Relaxed structures: P63/mmc Ti2AlC(0001) on P-1 In4Sn3O12(001)

14 cells of Ti2AlC(0001) on 3 of In4Sn3O12(001), with [1-210] along [100]; the film is strained by +4.9% and −3.2% in the plane and −0.2% along its normal. The learned potential PET-MAD placed the film on the substrate, for up to three pairs of terminations. DFT then relaxed up to 6 Å on each side of the interface, with the rest of the substrate held and the rest of the film rigid, and the same atoms of each slab alone.

The strained slab of P63/mmc Ti2AlC(0001) alone (28 Al, 28 C and 56 Ti atoms), relaxed in r2SCAN+rVV10:
112
Lattice="6.1776 0 0 -3.0329 18.5506 0 0 0 25.6" pbc="T T F"
Ti 2.127 0.266 7.148
Ti 5.216 0.267 7.147
Ti 0.37 2.917 7.147
Ti 3.459 2.917 7.148
Ti 1.702 5.567 7.147
Ti 4.79 5.567 7.148
Ti -0.056 8.217 7.148
Ti 3.034 8.216 7.147
Ti 1.276 10.867 7.148
Ti 4.366 10.866 7.147
Ti -0.48 13.517 7.147
Ti 2.608 13.517 7.148
Ti -2.238 16.167 7.147
Ti 0.851 16.167 7.147
C 1.973 2.029 8.251
C 5.062 2.029 8.251
C 0.216 4.679 8.251
C 3.305 4.679 8.251
C 1.548 7.329 8.251
C 4.637 7.329 8.251
C -0.209 9.979 8.251
C 2.88 9.979 8.251
C -1.966 12.629 8.251
C 1.123 12.629 8.251
C -0.634 15.279 8.251
C 2.455 15.279 8.251
C -2.391 17.929 8.251
C 0.698 17.929 8.251
Ti 0.497 1.141 9.423
Ti 3.585 1.141 9.423
Ti 1.828 3.791 9.423
Ti 4.917 3.791 9.423
Ti 0.071 6.441 9.423
Ti 3.16 6.441 9.423
Ti 1.403 9.091 9.423
Ti 4.492 9.091 9.423
Ti -0.354 11.742 9.423
Ti 2.735 11.742 9.423
Ti -2.111 14.392 9.423
Ti 0.978 14.392 9.423
Ti -0.779 17.042 9.423
Ti 2.31 17.042 9.423
Al 2.057 0.257 11.68
Al 5.145 0.257 11.68
Al 0.299 2.907 11.68
Al 3.388 2.907 11.68
Al 1.631 5.557 11.68
Al 4.72 5.557 11.68
Al -0.126 8.207 11.68
Al 2.963 8.207 11.68
Al 1.206 10.857 11.68
Al 4.295 10.857 11.68
Al -0.551 13.507 11.68
Al 2.538 13.507 11.68
Al -2.308 16.157 11.68
Al 0.781 16.157 11.68
Ti 0.464 1.14 13.927
Ti 3.553 1.14 13.927
Ti 1.796 3.79 13.927
Ti 4.885 3.79 13.927
Ti 0.039 6.44 13.927
Ti 3.128 6.44 13.927
Ti 1.371 9.09 13.927
Ti 4.46 9.09 13.927
Ti -0.386 11.74 13.927
Ti 2.703 11.74 13.927
Ti -2.143 14.39 13.927
Ti 0.946 14.39 13.927
Ti -0.811 17.04 13.927
Ti 2.277 17.04 13.927
C 1.943 2.027 15.069
C 5.032 2.027 15.069
C 0.186 4.677 15.069
C 3.275 4.677 15.069
C 1.518 7.327 15.069
C 4.607 7.327 15.069
C -0.239 9.978 15.069
C 2.85 9.978 15.069
C -1.996 12.628 15.069
C 1.093 12.628 15.069
C -0.664 15.278 15.069
C 2.424 15.278 15.069
C -2.421 17.928 15.069
C 0.667 17.928 15.069
Ti 2.092 0.262 16.221
Ti 5.181 0.262 16.221
Ti 0.335 2.912 16.221
Ti 3.424 2.912 16.221
Ti 1.667 5.562 16.221
Ti 4.756 5.562 16.221
Ti -0.09 8.212 16.221
Ti 2.999 8.212 16.221
Ti 1.242 10.862 16.221
Ti 4.331 10.862 16.221
Ti -0.515 13.512 16.221
Ti 2.574 13.512 16.221
Ti -2.272 16.163 16.221
Ti 0.817 16.163 16.221
Al 0.515 1.143 18.451
Al 3.604 1.143 18.451
Al 1.847 3.793 18.451
Al 4.936 3.793 18.451
Al 0.09 6.443 18.451
Al 3.179 6.443 18.451
Al 1.422 9.094 18.451
Al 4.511 9.094 18.451
Al -0.335 11.744 18.451
Al 2.754 11.744 18.451
Al -2.092 14.394 18.451
Al 0.997 14.394 18.451
Al -0.76 17.044 18.451
Al 2.328 17.044 18.451

The interface (28 Al, 28 C, 48 In, 144 O, 36 Sn and 56 Ti atoms), relaxed in r2SCAN+rVV10:
340
Lattice="6.1776 0 0 -3.0329 18.5506 0 0 0 50.4" pbc="T T F"
O 4.447 5.146 6.93
O 3.436 11.33 6.93
O 2.425 17.513 6.93
O 1.806 0.513 7.185
O 0.795 6.696 7.185
O -0.216 12.88 7.185
In 2.718 5.996 7.317
In 1.707 12.18 7.317
In 0.696 18.363 7.317
O 3.906 2.102 7.73
O 2.895 8.286 7.73
O 1.884 14.469 7.73
Sn 1.921 2.302 8.106
Sn 0.91 8.485 8.106
Sn -0.101 14.669 8.106
O 1.469 4.237 8.256
O 0.458 10.421 8.256
O -0.553 16.604 8.256
In -0.516 5.463 8.547
In -1.526 11.647 8.547
In -2.537 17.83 8.547
O 0.368 1.51 9.126
O -0.643 7.693 9.126
O -1.654 13.877 9.126
O 3.297 6.157 9.399
O 2.286 12.341 9.399
O 1.275 18.524 9.399
Sn 4.653 1.959 9.645
Sn 3.642 8.143 9.645
Sn 2.631 14.326 9.645
O 4.99 3.924 9.998
O 3.979 10.108 9.998
O 2.968 16.291 9.998
O 2.67 2.463 10.105
O 1.659 8.646 10.105
O 0.648 14.83 10.105
In 2.342 4.613 10.4
In 1.331 10.797 10.4
In 0.32 16.98 10.4
O 0.511 5.729 10.616
O -0.5 11.912 10.616
O -1.511 18.096 10.616
In 1.315 1.469 11.468
In 0.303 7.653 11.468
In -0.707 13.836 11.468
O 5.338 1.749 11.578
O 4.327 7.933 11.578
O 3.316 14.116 11.578
Sn -0.62 4.428 11.939
Sn -1.631 10.612 11.939
Sn -2.642 16.795 11.939
O 1.222 3.585 12.105
O 3.561 5.096 12.059
O 0.211 9.768 12.105
O 2.55 11.28 12.059
O -0.8 15.952 12.105
O 1.539 17.463 12.059
O 0.525 0.026 13.103
O 2.863 1.538 13.057
O -0.486 6.21 13.103
O 1.852 7.721 13.057
O -1.497 12.393 13.103
O 0.841 13.905 13.057
Sn 4.695 0.689 13.205
Sn 3.684 6.873 13.205
Sn 2.673 13.056 13.205
O 4.925 3.447 13.651
In 2.752 3.617 13.714
O 3.914 9.631 13.651
In 1.741 9.801 13.714
O 2.903 15.814 13.651
In 0.73 15.984 13.714
O 2.529 5.559 14.484
O 1.518 11.742 14.484
O 0.507 17.926 14.484
In 1.679 0.572 14.796
In 0.668 6.755 14.796
In -0.343 12.938 14.796
O 5.306 1.214 15.131
O 1.407 2.712 15.062
O 4.295 7.397 15.131
O 0.396 8.895 15.062
O 3.284 13.581 15.131
O -0.615 15.079 15.062
Sn -0.502 3.192 15.571
Sn -1.514 9.376 15.571
Sn -2.524 15.559 15.571
O -0.277 5.202 15.949
O -1.288 11.385 15.949
O -2.299 17.569 15.949
O 3.74 3.563 16.196
O 2.729 9.746 16.196
O 1.718 15.93 16.196
In 3.545 5.768 16.385
In 2.534 11.951 16.385
In 1.523 18.135 16.385
O 2.712 0.825 16.704
O 1.701 7.008 16.704
O 0.691 13.192 16.704
Sn 2.403 2.673 17.51
O 0.315 2.927 17.457
Sn 1.392 8.856 17.51
O -0.696 9.111 17.457
Sn 0.381 15.04 17.51
O -1.707 15.294 17.457
In 0.419 5.586 17.992
In -0.592 11.77 17.992
In -1.603 17.953 17.992
O 5.528 0.025 18.174
O 2.308 4.69 18.169
O 4.517 6.209 18.174
O 1.297 10.873 18.169
O 3.506 12.392 18.174
O 0.286 17.057 18.169
O 1.651 1.329 19.067
O 3.86 2.848 19.07
O 0.64 7.512 19.067
O 2.849 9.031 19.07
O -0.371 13.696 19.067
O 1.838 15.215 19.07
In 5.749 1.951 19.248
In 4.738 8.135 19.248
In 3.727 14.318 19.248
Sn 3.765 4.865 19.73
Sn 2.754 11.048 19.73
Sn 1.743 17.232 19.73
O -0.325 4.611 19.783
O -1.336 10.794 19.783
O -2.347 16.977 19.783
O 4.466 0.529 20.536
O 3.455 6.713 20.536
O 2.444 12.896 20.536
In 2.623 1.77 20.855
In 1.612 7.953 20.855
In 0.601 14.136 20.855
O 2.428 3.975 21.044
O 1.417 10.158 21.044
O 0.406 16.342 21.044
O 0.267 2.336 21.291
O -0.744 8.519 21.291
O -1.755 14.703 21.291
Sn 0.493 4.346 21.669
Sn -0.518 10.529 21.669
Sn -1.529 16.712 21.669
O 1.873 0.14 22.109
O 0.862 6.324 22.109
O -0.149 12.507 22.109
O 4.761 4.826 22.178
O 3.75 11.009 22.178
O 2.739 17.193 22.178
In 5.5 0.782 22.444
In 4.489 6.966 22.444
In 3.478 13.149 22.444
O 3.639 1.979 22.756
O 2.628 8.162 22.756
O 1.617 14.346 22.756
In 3.416 3.92 23.526
In 2.405 10.104 23.526
In 1.394 16.287 23.526
O 1.243 4.09 23.589
O 0.232 10.274 23.589
O -0.779 16.457 23.589
Sn 2.484 0.665 24.035
Sn 1.473 6.848 24.035
Sn 0.462 13.032 24.035
O 0.477 1.328 24.137
O -0.534 7.511 24.137
O -1.545 13.695 24.137
O 3.305 6 24.183
O 2.294 12.183 24.183
O 1.283 18.367 24.183
O 4.941 3.951 25.13
O 2.582 2.41 25.209
O 1.616 8.621 25.189
O 3.92 10.19 25.217
O 0.609 14.803 25.215
O 2.92 16.346 25.242
Sn 0.59 3.093 25.28
Sn -0.403 9.28 25.274
Sn -1.391 15.477 25.312
In 4.818 6.065 25.705
O -0.161 12.087 25.744
O -1.16 18.161 25.671
O 0.793 5.921 25.781
In 3.813 12.251 25.774
In 2.817 18.436 25.832
O 4.682 7.983 26.545
O 5.641 1.811 26.595
O 3.695 14.129 26.64
In 3.78 2.951 26.814
In 2.803 9.141 26.845
In 1.819 15.332 26.872
O 3.423 5.167 27.003
O 1.165 3.651 27.237
O 0.297 9.862 27.192
O -0.716 15.986 27.296
O 2.595 11.361 27.502
O 1.549 17.478 27.467
Sn -0.412 18.003 27.525
Sn 0.631 11.837 27.572
Sn 1.465 5.633 27.685
O 3.142 1.292 28.07
O 1.682 7.712 28.11
O 0.81 13.84 28.113
O -2.259 18.424 28.138
O -1.135 12.122 28.425
O -0.452 6.124 28.489
In -0.433 8.278 28.523
In -1.456 14.31 28.641
In 0.256 2.237 28.682
O 3.915 9.274 28.67
O 2.982 15.637 28.725
O 4.569 3.364 28.761
Sn 3.99 5.274 29.181
Sn 2.685 17.541 29.447
Sn 3.655 11.218 29.59
In 2.846 2.3 29.954
In 2.452 8.393 30.001
O 3.247 13.194 29.977
In 1.637 14.501 29.969
O -1.016 14.443 30.93
O -0.622 8.873 30.979
O 0.619 11.686 31.02
O 0.185 17.042 31.045
O 4.54 1.134 31.064
O 4.215 6.301 31.107
O -0.285 3.79 31.169
O 1.102 6.373 31.157
Ti -0.729 10.639 32.105
Ti 2.122 10.873 32.121
Ti 0.369 13.349 32.131
Ti 3.656 13.528 32.05
Ti -1.165 16.073 32.126
Ti 3.138 0.143 32.18
Ti 6.057 0.311 32.202
Ti 4.505 2.818 32.25
Ti 1.214 2.957 32.214
Ti -0.387 5.453 32.205
Ti 2.622 5.63 32.224
Ti 0.843 8.041 32.233
Ti 1.678 16.215 32.211
Ti 4.173 8.05 32.258
C 0.788 9.907 33.343
C 3.859 9.892 33.288
C -1.028 12.544 33.289
C 2.097 12.572 33.26
C 3.401 15.221 33.25
C -1.455 17.879 33.316
C -0.146 1.982 33.416
C 2.928 1.975 33.389
C 1.198 4.619 33.433
C 4.283 4.612 33.427
C 2.553 7.253 33.419
C 0.316 15.226 33.353
C 1.649 17.91 33.396
C -0.537 7.233 33.474
Ti 3.7 11.67 34.403
Ti 1.934 14.317 34.414
Ti 3.285 16.954 34.45
Ti 1.467 1.061 34.478
Ti 2.805 3.719 34.498
Ti 2.394 9.034 34.462
Ti -0.709 9.065 34.542
Ti 0.598 11.697 34.487
Ti -1.175 14.338 34.477
Ti 0.146 16.995 34.535
Ti 4.522 1.092 34.561
Ti -0.297 3.738 34.587
Ti 1.057 6.37 34.584
Ti 4.149 6.361 34.577
Al 3.011 0.193 36.757
Al 6.099 0.193 36.757
Al 1.254 2.843 36.757
Al 4.343 2.843 36.757
Al -0.503 5.493 36.757
Al 2.585 5.493 36.757
Al 0.828 8.143 36.757
Al 3.917 8.143 36.757
Al -0.929 10.793 36.757
Al 2.16 10.793 36.757
Al 0.403 13.444 36.757
Al 3.492 13.444 36.757
Al -1.354 16.094 36.757
Al 1.735 16.094 36.757
Ti 1.419 1.076 39.004
Ti 4.508 1.076 39.004
Ti -0.338 3.726 39.004
Ti 2.751 3.726 39.004
Ti 0.994 6.376 39.004
Ti 4.082 6.376 39.004
Ti -0.764 9.026 39.004
Ti 2.325 9.026 39.004
Ti 0.568 11.677 39.004
Ti 3.657 11.677 39.004
Ti -1.189 14.327 39.004
Ti 1.9 14.327 39.004
Ti 0.143 16.977 39.004
Ti 3.232 16.977 39.004
C -0.191 1.964 40.146
C 2.897 1.964 40.146
C 1.14 4.614 40.146
C 4.229 4.614 40.146
C -0.617 7.264 40.146
C 2.472 7.264 40.146
C 0.715 9.914 40.146
C 3.804 9.914 40.146
C -1.042 12.564 40.146
C 2.047 12.564 40.146
C 0.29 15.214 40.146
C 3.379 15.214 40.146
C -1.467 17.864 40.146
C 1.621 17.864 40.146
Ti 3.047 0.198 41.298
Ti 6.135 0.198 41.298
Ti 1.29 2.849 41.298
Ti 4.378 2.849 41.298
Ti -0.468 5.499 41.298
Ti 2.621 5.499 41.298
Ti 0.864 8.149 41.298
Ti 3.953 8.149 41.298
Ti -0.893 10.799 41.298
Ti 2.196 10.799 41.298
Ti 0.439 13.449 41.298
Ti 3.528 13.449 41.298
Ti -1.318 16.099 41.298
Ti 1.771 16.099 41.298
Al 1.47 1.08 43.528
Al 4.559 1.08 43.528
Al -0.287 3.73 43.528
Al 2.802 3.73 43.528
Al 1.044 6.38 43.528
Al 4.133 6.38 43.528
Al -0.713 9.03 43.528
Al 2.376 9.03 43.528
Al 0.619 11.68 43.528
Al 3.708 11.68 43.528
Al -1.138 14.33 43.528
Al 1.951 14.33 43.528
Al 0.194 16.98 43.528
Al 3.283 16.98 43.528

The interface (28 Al, 28 C, 48 In, 144 O, 36 Sn and 56 Ti atoms), relaxed in r2SCAN+rVV10:
340
Lattice="6.1776 0 0 -3.0329 18.5506 0 0 0 50.4" pbc="T T F"
O 0.221 0.258 6.942
O -0.79 6.441 6.942
O -1.801 12.625 6.942
O 2.888 1.635 7.073
O 1.877 7.819 7.073
O 0.866 14.002 7.073
Sn 4.743 1.059 7.476
Sn 3.732 7.242 7.476
Sn 2.721 13.426 7.476
O 5.003 3.173 7.673
O 3.992 9.357 7.673
O 2.981 15.54 7.673
In 2.939 3.551 7.98
In 1.928 9.735 7.98
In 0.917 15.918 7.98
O 2.593 5.561 8.282
O 1.582 11.745 8.282
O 0.571 17.928 8.282
In 1.584 0.534 8.516
In 0.573 6.718 8.516
In -0.438 12.902 8.516
O 1.408 2.676 9.074
O 0.397 8.859 9.074
O -0.614 15.043 9.074
O 5.301 1.22 9.444
O 4.29 7.404 9.444
O 3.279 13.587 9.444
Sn -0.455 3.22 9.605
Sn -1.466 9.403 9.605
Sn -2.477 15.587 9.605
O -0.201 5.202 9.843
O -1.212 11.386 9.843
O -2.223 17.569 9.843
O 3.719 3.621 10.163
O 2.708 9.805 10.163
O 1.697 15.988 10.163
In 3.414 5.779 10.423
In 2.403 11.963 10.423
In 1.392 18.146 10.423
O 2.637 0.814 10.612
O 1.626 6.997 10.612
O 0.615 13.181 10.612
Sn 2.393 2.646 11.483
O 0.324 3.021 11.495
Sn 1.382 8.829 11.483
O -0.687 9.204 11.495
Sn 0.371 15.013 11.483
O -1.698 15.388 11.495
In 0.395 5.579 11.924
In -0.616 11.762 11.924
In -1.627 17.946 11.924
O 5.528 0.025 12.14
O 2.308 4.69 12.136
O 4.517 6.209 12.14
O 1.297 10.873 12.136
O 3.506 12.392 12.14
O 0.286 17.057 12.136
O 1.651 1.329 13.033
O 3.86 2.848 13.037
O 0.64 7.512 13.033
O 2.849 9.031 13.037
O -0.371 13.696 13.033
O 1.838 15.215 13.037
In 5.749 1.951 13.215
In 4.738 8.135 13.215
In 3.727 14.318 13.215
Sn 3.765 4.865 13.697
Sn 2.754 11.048 13.697
Sn 1.743 17.232 13.697
O -0.325 4.611 13.75
O -1.336 10.794 13.75
O -2.347 16.977 13.75
O 4.466 0.529 14.503
O 3.455 6.713 14.503
O 2.444 12.896 14.503
In 2.623 1.77 14.822
In 1.612 7.953 14.822
In 0.601 14.136 14.822
O 2.428 3.975 15.011
O 1.417 10.158 15.011
O 0.406 16.342 15.011
O 0.267 2.336 15.257
O -0.744 8.519 15.257
O -1.755 14.703 15.257
Sn 0.493 4.346 15.636
Sn -0.518 10.529 15.636
Sn -1.529 16.712 15.636
O 1.873 0.14 16.076
O 4.761 4.826 16.145
O 0.862 6.324 16.076
O 3.75 11.009 16.145
O -0.149 12.507 16.076
O 2.739 17.193 16.145
In 5.5 0.782 16.41
In 4.489 6.966 16.41
In 3.478 13.149 16.41
O 3.639 1.979 16.723
O 2.628 8.162 16.723
O 1.617 14.346 16.723
In 3.416 3.92 17.493
In 2.405 10.104 17.493
In 1.394 16.287 17.493
O 1.243 4.09 17.556
O 0.232 10.274 17.556
O -0.779 16.457 17.556
Sn 2.484 0.665 18.002
Sn 1.473 6.848 18.002
Sn 0.462 13.032 18.002
O 0.477 1.328 18.104
O -0.534 7.511 18.104
O -1.545 13.695 18.104
O 3.305 6 18.15
O 2.294 12.183 18.15
O 1.283 18.367 18.15
O 2.607 2.441 19.148
O 4.946 3.953 19.102
O 1.596 8.625 19.148
O 3.935 10.136 19.102
O 0.585 14.808 19.148
O 2.924 16.32 19.102
Sn 0.6 3.104 19.25
Sn -0.411 9.287 19.25
Sn -1.422 15.471 19.25
O 0.83 5.862 19.695
O -0.181 12.046 19.695
O -1.192 18.229 19.695
In 4.834 6.032 19.759
In 3.823 12.216 19.759
In 2.812 18.399 19.759
O 5.623 1.79 20.529
O 4.612 7.973 20.529
O 3.601 14.157 20.529
In 3.762 2.986 20.841
In 2.751 9.17 20.841
In 1.74 15.353 20.841
O 3.49 5.126 21.107
O 2.479 11.31 21.107
O 1.468 17.493 21.107
O 1.211 3.628 21.176
O 0.2 9.812 21.176
O -0.811 15.995 21.176
Sn 1.58 5.607 21.616
Sn 0.569 11.79 21.616
Sn -0.442 17.974 21.616
O 2.817 1.433 21.994
O 1.806 7.616 21.994
O 0.795 13.8 21.994
O -0.355 5.978 22.241
O -1.366 12.161 22.241
O -2.377 18.345 22.241
In 0.461 1.999 22.43
In -0.55 8.183 22.43
In -1.561 14.366 22.43
O 4.795 3.239 22.749
O 3.784 9.423 22.749
O 2.773 15.607 22.749
O 2.398 5.342 23.502
O 1.387 11.525 23.502
O 0.376 17.709 23.502
Sn 4.486 5.087 23.555
Sn 3.475 11.271 23.555
Sn 2.464 17.454 23.555
In 3.513 1.818 24.037
In 2.502 8.001 24.037
In 1.491 14.185 24.037
O 5.402 0.921 24.214
O 1.433 2.44 24.218
O 4.391 7.104 24.214
O 0.422 8.623 24.218
O 3.38 13.288 24.214
O -0.589 14.807 24.218
O -2.191 17.626 25.042
O -0.208 5.256 25.143
O 2.691 9.907 25.136
O -1.291 11.426 25.138
O 1.742 16.122 25.087
O 3.748 3.765 25.163
In 1.693 4.365 25.331
In 0.633 10.568 25.301
In -0.322 16.706 25.274
Sn 0.722 1.113 25.724
Sn -1.365 13.469 25.724
O 1.757 7.009 25.795
Sn -0.338 7.306 25.758
O 0.689 13.134 25.822
O 2.778 1.023 26.025
O -0.614 9.15 26.61
O -1.557 15.281 26.59
O 0.48 2.923 26.682
In 2.881 16.535 26.773
In 4.857 4.204 26.895
In 3.686 10.361 26.877
O 5.727 0.132 27.105
O 4.559 6.365 27.12
O 3.52 12.64 27.143
O 0.154 17.208 27.298
O 1.378 10.981 27.388
O 2.379 4.834 27.478
Sn 2.622 6.834 27.595
Sn 1.542 12.996 27.694
O 1.786 15.014 27.764
Sn 3.564 0.559 27.922
O 0.746 7.293 28.246
O 3.892 2.755 28.306
O 3.158 8.633 28.251
O -0.29 13.529 28.44
In -0.524 15.667 28.54
In 1.646 3.202 28.643
In 0.19 9.53 28.619
O 1.72 1.101 28.731
O -0.163 4.397 28.847
O -1.653 10.646 28.785
O -2.485 16.469 28.88
In 6.174 0.016 29.354
In -1.804 12.598 29.43
O 2.359 13.265 29.717
In -0.049 6.338 29.849
Sn 2.108 15.405 29.818
Sn 2.703 9.75 29.985
Sn 4.728 3.364 30.064
O -0.082 1.872 30.703
O 1.851 3.764 31.03
O -1.822 14.291 31.009
O 3.231 6.38 31.103
O 4.62 9.015 31.08
O -0.363 11.809 31.07
O -0.683 17.077 31.096
O 3.547 1.276 31.166
Ti 1.24 10.946 32.146
Ti 2.752 13.561 32.141
Ti -2.094 16.148 32.146
Ti 2.268 0.165 32.172
Ti 5.123 0.502 32.157
Ti 1.829 5.477 32.216
Ti 3.153 8.063 32.228
Ti -0.107 8.252 32.235
Ti -1.674 10.738 32.203
Ti -0.493 13.45 32.209
Ti 0.797 16.259 32.182
Ti 0.474 2.926 32.292
Ti 3.293 2.873 32.315
Ti 4.684 5.597 32.272
C 1.204 12.623 33.314
C 2.522 15.27 33.323
C -2.368 17.942 33.308
C 5.056 2.053 33.449
C 0.224 4.686 33.383
C 1.581 7.308 33.359
C 4.693 7.321 33.436
C -0.132 9.975 33.381
C 2.937 9.954 33.373
C -1.912 12.634 33.37
C -0.575 15.299 33.377
C 0.738 17.955 33.368
C 1.948 2.008 33.467
C 3.308 4.677 33.458
Ti 2.353 17.031 34.438
Ti 0.496 1.1 34.525
Ti 4.927 3.796 34.541
Ti 0.127 6.423 34.51
Ti 1.468 9.082 34.482
Ti -0.29 11.745 34.538
Ti 2.789 11.729 34.458
Ti -2.06 14.416 34.528
Ti 1.039 14.386 34.457
Ti -0.77 17.062 34.542
Ti 3.581 1.135 34.589
Ti 1.816 3.82 34.61
Ti 3.171 6.454 34.591
Ti 4.527 9.106 34.568
Al 2.076 0.256 36.779
Al 5.164 0.256 36.779
Al 0.319 2.906 36.779
Al 3.407 2.906 36.779
Al 1.65 5.556 36.779
Al 4.739 5.556 36.779
Al -0.107 8.206 36.779
Al 2.982 8.206 36.779
Al 1.225 10.856 36.779
Al 4.314 10.856 36.779
Al -0.532 13.506 36.779
Al 2.557 13.506 36.779
Al -2.289 16.156 36.779
Al 0.8 16.156 36.779
Ti 0.484 1.139 39.026
Ti 3.572 1.139 39.026
Ti 1.815 3.789 39.026
Ti 4.904 3.789 39.026
Ti 0.058 6.439 39.026
Ti 3.147 6.439 39.026
Ti 1.39 9.089 39.026
Ti 4.479 9.089 39.026
Ti -0.367 11.739 39.026
Ti 2.722 11.739 39.026
Ti -2.124 14.389 39.026
Ti 0.965 14.389 39.026
Ti -0.792 17.039 39.026
Ti 2.297 17.039 39.026
C 1.962 2.026 40.169
C 5.051 2.026 40.169
C 0.205 4.676 40.169
C 3.294 4.676 40.169
C 1.537 7.327 40.169
C 4.626 7.327 40.169
C -0.22 9.977 40.169
C 2.869 9.977 40.169
C -1.977 12.627 40.169
C 1.112 12.627 40.169
C -0.645 15.277 40.169
C 2.443 15.277 40.169
C -2.402 17.927 40.169
C 0.686 17.927 40.169
Ti 2.111 0.261 41.32
Ti 5.2 0.261 41.32
Ti 0.354 2.911 41.32
Ti 3.443 2.911 41.32
Ti 1.686 5.561 41.32
Ti 4.775 5.561 41.32
Ti -0.071 8.211 41.32
Ti 3.018 8.211 41.32
Ti 1.261 10.861 41.32
Ti 4.35 10.861 41.32
Ti -0.496 13.511 41.32
Ti 2.593 13.511 41.32
Ti -2.253 16.162 41.32
Ti 0.836 16.162 41.32
Al 0.535 1.142 43.551
Al 3.623 1.142 43.551
Al 1.866 3.792 43.551
Al 4.955 3.792 43.551
Al 0.109 6.443 43.551
Al 3.198 6.443 43.551
Al 1.441 9.093 43.551
Al 4.53 9.093 43.551
Al -0.316 11.743 43.551
Al 2.773 11.743 43.551
Al -2.073 14.393 43.551
Al 1.016 14.393 43.551
Al -0.741 17.043 43.551
Al 2.348 17.043 43.551
